Relaxed structures from a DFT study of CF3COOH adsorbed on bare RuO2(110)

They can include metastable forms and reference structures, such as a clean host or a free molecule. Learned potentials proposed many of the starting structures, and made any amorphous part.

A slab (C2F3HO74Ru36, net moment 4.5 μB), relaxed in rev-vdW-DF2 with the first 36 atoms held:
116
Lattice="11.316 0 0 -4.1882 10.5124 0 0 0 30.168" pbc="T T F"
O 0 0 5.028
O 8.732 1.752 5.028
O 6.148 3.503 5.028
O 3.564 5.256 5.028
O 0.981 7.008 5.028
O -1.603 8.76 5.028
O 2.38 0.729 6.264
Ru 4.365 0.876 6.264
Ru 10.023 0.876 6.264
O 6.351 1.023 6.264
O -0.203 2.481 6.264
Ru 1.782 2.628 6.264
Ru 7.439 2.628 6.264
O 3.768 2.775 6.264
O 8.528 4.234 6.264
Ru -0.802 4.38 6.264
Ru 4.856 4.38 6.264
O 1.184 4.526 6.264
O 5.944 5.985 6.264
Ru 2.273 6.132 6.264
Ru 7.93 6.132 6.264
O -1.4 6.279 6.264
O 3.361 7.737 6.264
Ru -0.312 7.884 6.264
Ru 5.346 7.884 6.264
O 7.331 8.031 6.264
O 0.777 9.489 6.264
Ru -2.895 9.636 6.264
Ru 2.762 9.636 6.264
O 4.747 9.783 6.264
O 0 0 7.499
O 8.732 1.752 7.499
O 6.148 3.503 7.499
O 3.564 5.256 7.499
O 0.981 7.008 7.499
O -1.603 8.76 7.499
O 4.366 0.876 8.16
O 1.783 2.626 8.161
O -0.803 4.38 8.164
O 7.93 6.13 8.164
O 5.342 7.886 8.161
O 2.763 9.634 8.16
O 1.981 0.14 9.424
O 6.749 1.611 9.43
Ru 3.074 1.752 9.376
O -0.605 1.89 9.43
O 4.167 3.363 9.427
Ru 0.484 3.506 9.379
O 8.127 3.644 9.433
O 1.584 5.115 9.426
Ru -2.094 5.256 9.386
O 5.545 5.394 9.43
O -1.001 6.869 9.429
Ru 0.982 7.008 9.447
Ru 6.643 7.003 9.378
O 2.963 7.146 9.428
O 7.731 8.619 9.424
Ru 4.054 8.759 9.377
O 0.375 8.899 9.429
O 5.147 10.371 9.427
Ru 1.47 10.511 9.379
Ru 8.73 1.75 9.453
Ru 6.146 3.502 9.452
Ru 3.565 5.254 9.456
Ru -1.605 8.762 9.455
Ru -4.187 10.511 9.451
O 4.365 0.873 10.607
O 1.78 2.633 10.605
O -0.786 4.367 10.614
O 7.915 6.148 10.615
O 5.35 7.875 10.606
O 2.763 9.639 10.609
O 8.745 1.719 11.392
O 6.125 3.494 11.386
O 3.546 5.263 11.399
O 0.996 7.016 11.373
O -1.609 8.78 11.383
O -4.181 10.504 11.383
Ru 4.359 0.877 12.481
Ru 1.771 2.637 12.487
O 8.512 4.215 12.487
Ru -0.835 4.396 12.528
Ru 7.96 6.107 12.526
O -1.395 6.282 12.505
Ru 5.359 7.867 12.488
Ru 2.766 9.636 12.485
O 2.386 0.763 12.639
O 6.333 1.008 12.626
O -0.192 2.514 12.639
Ru 7.45 2.611 12.646
O 3.749 2.759 12.623
O 1.147 4.504 12.642
O 5.974 5.987 12.631
O 3.386 7.76 12.64
O 7.319 7.989 12.649
O 0.796 9.513 12.632
O 4.742 9.744 12.637
Ru 10.043 0.869 12.697
Ru 4.846 4.388 12.665
Ru 2.247 6.139 12.7
Ru -0.304 7.881 12.67
Ru -2.905 9.629 12.704
O 8.734 1.743 13.739
O 3.55 5.257 13.737
O 0.973 7.012 13.814
O -1.598 8.752 13.754
O 7.127 10.508 13.816
O 6.126 3.46 13.999
O -1.147 4.576 14.609
O 8.223 5.824 14.61
H 6.501 4.02 14.706
C 9.18 5.164 15.124
C 9.044 5.022 16.668
F 7.931 4.278 16.927
F -1.221 4.408 17.22
F -2.429 6.224 17.25

A slab (C2F3HO74Ru36, net moment 6.7 μB), relaxed in vdW-DF2 with the first 36 atoms held:
116
Lattice="11.6063 0 0 -4.2956 10.7821 0 0 0 30.942" pbc="T T F"
O 0 0 5.157
O 8.956 1.797 5.157
O 6.306 3.593 5.157
O 3.655 5.391 5.157
O 1.006 7.188 5.157
O -1.644 8.985 5.157
O 2.441 0.748 6.425
Ru 4.477 0.898 6.425
Ru 10.28 0.898 6.425
O 6.514 1.049 6.425
O -0.208 2.545 6.425
Ru 1.828 2.695 6.425
Ru 7.63 2.695 6.425
O 3.865 2.846 6.425
O 8.747 4.342 6.425
Ru -0.822 4.493 6.425
Ru 4.981 4.493 6.425
O 1.214 4.642 6.425
O 6.097 6.139 6.425
Ru 2.331 6.29 6.425
Ru 8.134 6.29 6.425
O -1.436 6.44 6.425
O 3.447 7.936 6.425
Ru -0.32 8.086 6.425
Ru 5.483 8.086 6.425
O 7.519 8.237 6.425
O 0.797 9.732 6.425
Ru -2.969 9.883 6.425
Ru 2.833 9.883 6.425
O 4.869 10.034 6.425
O 0 0 7.691
O 8.956 1.797 7.691
O 6.306 3.593 7.691
O 3.655 5.391 7.691
O 1.006 7.188 7.691
O -1.644 8.985 7.691
O 4.479 0.9 8.37
O 1.831 2.696 8.371
O -0.825 4.492 8.376
O 8.134 6.287 8.375
O 5.479 8.086 8.371
O 2.835 9.884 8.37
Ru 5.804 0.001 9.625
Ru 3.154 1.799 9.621
Ru 0.496 3.598 9.626
Ru -2.148 5.39 9.633
Ru 6.814 7.182 9.626
Ru 4.159 8.984 9.621
O 2.035 0.148 9.665
O 6.922 1.651 9.677
Ru 8.958 1.794 9.693
O -0.615 1.942 9.669
O 4.272 3.448 9.674
Ru 6.304 3.593 9.707
O 8.338 3.74 9.68
O 1.621 5.246 9.668
Ru 3.654 5.392 9.696
O 5.69 5.535 9.676
O -1.029 7.043 9.672
Ru 1.006 7.19 9.693
O 3.04 7.335 9.667
O 7.928 8.838 9.666
Ru -1.645 8.988 9.694
O 0.388 9.133 9.67
O 5.28 10.633 9.667
Ru -4.294 10.781 9.696
O 4.478 0.9 10.891
O 1.825 2.702 10.889
O -0.802 4.479 10.9
O 8.114 6.306 10.899
O 5.487 8.078 10.889
O 2.835 9.885 10.891
O 8.978 1.762 11.673
O 6.284 3.583 11.69
O 3.636 5.406 11.682
O 1.019 7.2 11.664
O -1.647 9.006 11.668
O -4.287 10.776 11.673
Ru 4.476 0.907 12.809
Ru 1.817 2.707 12.811
O 8.732 4.318 12.812
O -1.436 6.443 12.835
Ru 5.495 8.071 12.812
Ru 2.839 9.883 12.811
Ru -0.854 4.509 12.858
Ru 8.159 6.263 12.854
O 2.454 0.786 12.981
Ru 10.305 0.89 13.04
O 6.507 1.037 12.956
O -0.193 2.577 12.981
Ru 7.662 2.666 12.963
O 3.846 2.841 12.954
Ru 4.949 4.516 12.988
O 1.18 4.621 12.983
O 6.116 6.138 12.965
Ru 2.308 6.297 13.041
O 3.473 7.961 12.981
Ru -0.322 8.091 13
O 7.505 8.196 12.987
O 0.816 9.763 12.976
Ru -2.972 9.875 13.037
O 4.864 9.995 12.979
O 8.976 1.782 14.109
O 3.628 5.405 14.121
O 0.993 7.195 14.145
O -1.643 8.979 14.13
O -4.291 10.778 14.167
O 6.282 3.545 14.317
O -1.212 4.703 15
O 8.444 5.962 14.992
H 6.613 4.03 15.093
C 9.392 5.283 15.512
C 9.219 5.096 17.057
F 8.093 4.318 17.27
F -1.335 4.473 17.633
F 9.025 6.29 17.682
